Relaxed structures: I4/mcm RbN3(101) on I41/amd ZrSiO4(110)

2 cells of RbN3(101) on 2 of ZrSiO4(110), with [010] along [001]; the film is strained by −3.3% and −4.2% in the plane and +4.3% along its normal. The learned potential PET-MAD placed the film on the substrate, for up to three pairs of terminations. DFT then relaxed up to 6 Å on each side of the interface, with the rest of the substrate held and the rest of the film rigid, and the same atoms of each slab alone.

The strained slab of I4/mcm RbN3(101) alone (48 N and 16 Rb atoms), relaxed in r2SCAN+rVV10:
64
Lattice="3.233 5.0422 0 -7.8639 5.0422 0 0 0 34.56" pbc="T T F"
N -1.595 2.144 6.825
N -1.952 3.086 7.416
N -2.295 4.05 8.02
Rb -4.912 5.08 8.345
Rb 0.36 5.072 8.295
N -1.598 7.261 9.026
N 1.052 2.188 9.076
N 0.14 1.744 9.669
N -2.395 6.813 9.761
N -0.773 1.297 10.266
N -3.202 6.366 10.497
Rb -2.822 3.434 10.907
Rb -5.164 8.545 11.066
N -5.636 4.433 11.385
N -0.086 4.412 11.432
N -5.593 5.308 12.169
N -0.037 5.305 12.196
N -5.551 6.181 12.959
N 0.013 6.197 12.964
Rb -0.442 2.117 13.458
Rb -2.758 7.159 13.458
N -2.646 4.341 13.901
N -4.961 9.383 13.901
N -3.316 3.785 14.697
N 2.232 3.785 14.697
N -3.985 3.227 15.493
N 1.563 3.227 15.493
Rb -6.19 5.446 15.949
Rb -0.641 5.446 15.949
N -1.272 1.484 16.381
N -3.588 6.526 16.381
N -1.033 2.315 17.184
N -3.349 7.357 17.184
N -0.792 3.146 17.987
N -3.108 8.188 17.987
Rb -3.741 4.232 18.427
Rb 1.807 4.232 18.427
N -5.945 6.456 18.87
N -0.397 6.456 18.87
N -6.616 5.901 19.667
N -1.067 5.901 19.667
N -7.284 5.343 20.463
N -1.736 5.342 20.463
Rb -1.625 2.519 20.918
Rb -3.941 7.562 20.918
N -4.396 3.478 21.443
N 1.17 3.483 21.45
N -4.349 4.376 22.2
N 1.207 4.362 22.229
N 1.25 5.243 23.005
N -4.303 5.276 22.954
Rb -7.078 6.162 23.31
Rb -1.567 6.228 23.444
N -1.185 3.293 23.904
N -3.582 8.369 24.143
N -1.997 2.855 24.637
N -4.5 7.937 24.738
N -5.423 7.511 25.327
N -2.797 2.41 25.368
Rb 0.494 4.585 26.029
Rb -4.786 4.631 26.109
N -2.13 5.642 26.316
N -2.306 6.57 27.033
N -2.486 7.476 27.745

The interface (48 N, 64 O, 16 Rb, 16 Si and 16 Zr atoms), relaxed in r2SCAN+rVV10:
160
Lattice="3.233 5.0422 0 -7.8639 5.0422 0 0 0 53.76" pbc="T T F"
O -1.353 1.093 7.373
O -0.949 3.938 7.359
O -3.668 6.136 7.373
O -3.264 8.98 7.359
Si -1.157 2.52 8.161
Si -3.473 7.562 8.161
Zr -5.092 5.04 8.404
Zr 0.456 5.04 8.404
O -2.511 2.237 9.104
O 0.185 2.816 9.118
O -4.826 7.279 9.104
O -2.131 7.858 9.118
O -3.645 4.628 9.813
O 1.903 4.628 9.813
O -6.543 5.46 9.804
O -0.994 5.46 9.804
Zr -3.932 2.522 10.633
Zr 1.616 2.522 10.633
Si -0.001 0.001 10.661
Si -2.317 5.043 10.661
O -0.136 1.362 11.521
O -2.176 3.679 11.516
O -2.451 6.404 11.521
O -4.491 8.722 11.516
O -4.95 3.677 12.115
O 0.598 3.677 12.115
O -5.228 6.406 12.113
O 0.321 6.406 12.113
Zr -1.158 2.521 12.981
Si -5.09 5.042 12.981
Si 0.459 5.042 12.981
Zr -3.473 7.563 12.981
O -6.394 4.604 13.842
O -0.846 4.604 13.842
O -3.785 5.481 13.842
O 1.763 5.481 13.842
O 0.312 2.083 14.455
O -2.628 2.959 14.455
O -2.003 7.125 14.455
O -4.943 8.002 14.455
Zr 0 0 15.316
Si -3.932 2.521 15.316
Si 1.616 2.521 15.316
Zr -2.315 5.042 15.316
O -4.078 3.889 16.178
O 1.471 3.889 16.178
O -6.101 6.195 16.178
O -0.553 6.195 16.178
O -1.012 1.153 16.79
O -1.304 3.889 16.79
O -3.327 6.195 16.79
O -3.619 8.932 16.79
Si -1.158 2.521 17.652
Zr -5.09 5.042 17.652
Zr 0.459 5.042 17.652
Si -3.473 7.563 17.652
O -2.462 2.083 18.513
O 0.147 2.959 18.513
O -4.777 7.125 18.513
O -2.169 8.002 18.513
O -3.62 4.604 19.126
O 1.929 4.604 19.126
O -6.56 5.481 19.126
O -1.011 5.481 19.126
Si 0 0 19.987
Zr -3.932 2.521 19.987
Zr 1.616 2.521 19.987
Si -2.315 5.042 19.987
O -2.164 3.668 20.841
O -4.483 8.706 20.826
O -0.138 1.354 20.87
O -2.453 6.403 20.862
O -4.946 3.686 21.448
O -5.237 6.411 21.427
O 0.626 3.665 21.5
O 0.337 6.391 21.455
Zr -1.141 2.522 22.349
Si 0.448 5.041 22.343
Si -5.147 5.051 22.29
Zr -3.473 7.588 22.311
O -6.48 4.623 23.103
O -0.897 4.621 23.154
O -3.845 5.494 23.174
O 1.733 5.47 23.256
O -2.633 2.917 23.748
O -4.93 7.915 23.779
O 0.257 2.156 23.932
O -2.035 7.261 23.852
Zr -2.433 5.102 24.547
Zr 3.178 4.982 24.665
Si -6.17 7.394 24.748
Si -0.646 7.5 24.741
O -6.19 5.923 25.439
O -0.681 6.047 25.466
O 1.813 3.646 25.731
O -3.644 3.758 25.711
N -3.268 6.375 26.308
N -0.777 1.034 26.573
Rb -0.727 3.799 26.927
N -3.395 5.831 27.349
N 1.89 5.599 27.498
N 1.342 5.153 28.417
N -3.5 5.312 28.388
Rb -6.066 7.013 28.438
Rb -0.857 7.452 28.532
N -3.56 8.32 29.227
N -0.993 3.015 29.542
N -3.444 9.2 29.999
N -1.017 4.021 30.158
N -6.557 5.043 30.766
N -1.045 5.022 30.766
Rb -3.8 6.023 31.313
Rb 1.7 5.917 31.357
N -3.613 3.094 31.701
N 1.957 3.078 31.71
N 1.264 2.56 32.507
N -1.051 7.602 32.507
N 0.596 2.002 33.303
N -1.72 7.044 33.303
Rb -1.609 4.221 33.759
Rb -3.925 9.263 33.759
N -4.556 5.301 34.192
N 0.993 5.301 34.192
N -4.316 6.132 34.995
N 1.232 6.132 34.995
N -1.76 1.921 35.797
N -4.075 6.963 35.797
Rb 0.839 3.007 36.237
Rb -1.476 8.05 36.237
N -6.913 5.231 36.681
N -1.364 5.231 36.681
N -2.035 4.676 37.477
N -4.351 9.718 37.477
N -2.704 4.117 38.273
N -5.019 9.16 38.273
Rb -4.908 6.337 38.729
Rb 0.64 6.336 38.729
N 0.009 2.374 39.161
N -2.307 7.417 39.161
N 0.248 3.206 39.964
N -2.067 8.248 39.964
N -5.091 4.036 40.769
N 0.446 4.039 40.768
Rb 3.134 5.022 41.179
Rb -2.375 5.037 41.258
N -4.361 7.175 41.713
N -2.113 2.119 41.819
N -5.222 6.744 42.392
N 0.347 6.785 42.619
N -6.078 6.307 43.061
N -0.431 6.402 43.415
Rb -0.064 3.416 43.743
Rb -2.584 8.476 43.729
N 2.589 4.509 44.161
N -3.031 4.569 44.263
N 2.498 5.409 44.91
N -2.715 5.296 45.136
N -0.828 1.264 45.664
N -2.395 5.998 46.021
Rb -3.232 2.477 46.337

The strained slab of I4/mcm RbN3(101) alone (48 N and 16 Rb atoms), relaxed in r2SCAN+rVV10:
64
Lattice="3.233 5.0422 0 -7.8639 5.0422 0 0 0 33.6" pbc="T T F"
Rb -0.261 4.105 6.741
N -0.636 1.313 7.039
N -2.344 5.821 7.379
N 2.101 5.764 7.924
N -3.198 5.524 8.134
N 1.581 5.162 8.798
N -4.049 5.227 8.889
Rb -6.17 7.2 9.329
Rb -0.715 7.396 9.305
N -1.09 3.272 9.626
N -3.453 8.204 9.954
N -1.054 4.135 10.429
N -3.399 9.144 10.653
N -1.018 4.993 11.232
N -6.58 5.046 11.36
Rb 1.744 5.987 11.777
Rb -3.803 5.953 11.854
N -3.578 3.082 12.27
N 1.96 3.091 12.267
N 1.281 2.558 13.067
N -1.034 7.601 13.067
N 0.613 2 13.863
N -1.703 7.042 13.863
Rb -1.592 4.219 14.319
Rb -3.908 9.261 14.319
N -4.539 5.299 14.752
N 1.01 5.299 14.752
N -4.299 6.13 15.554
N 1.249 6.13 15.554
N -1.743 1.919 16.357
N -4.058 6.961 16.357
Rb 0.856 3.006 16.797
Rb -1.459 8.048 16.797
N -6.896 5.229 17.241
N -1.347 5.229 17.241
N -2.018 4.674 18.037
N -4.334 9.716 18.037
N -2.687 4.115 18.833
N -5.002 9.158 18.833
Rb -4.891 6.335 19.288
Rb 0.657 6.335 19.288
N 0.026 2.373 19.721
N -2.29 7.415 19.721
N 0.265 3.204 20.524
N -2.05 8.246 20.524
N -5.074 4.034 21.328
N 0.463 4.037 21.328
Rb 3.151 5.02 21.739
Rb -2.358 5.035 21.818
N -4.344 7.173 22.273
N -2.096 2.117 22.378
N -5.205 6.742 22.951
N 0.364 6.783 23.179
N -6.061 6.305 23.62
N -0.414 6.401 23.974
Rb -0.047 3.414 24.302
Rb -2.567 8.474 24.289
N 2.606 4.507 24.72
N -3.014 4.567 24.822
N 2.515 5.407 25.47
N -2.698 5.294 25.696
N -0.811 1.262 26.224
N -2.378 5.996 26.581
Rb -3.215 2.475 26.897
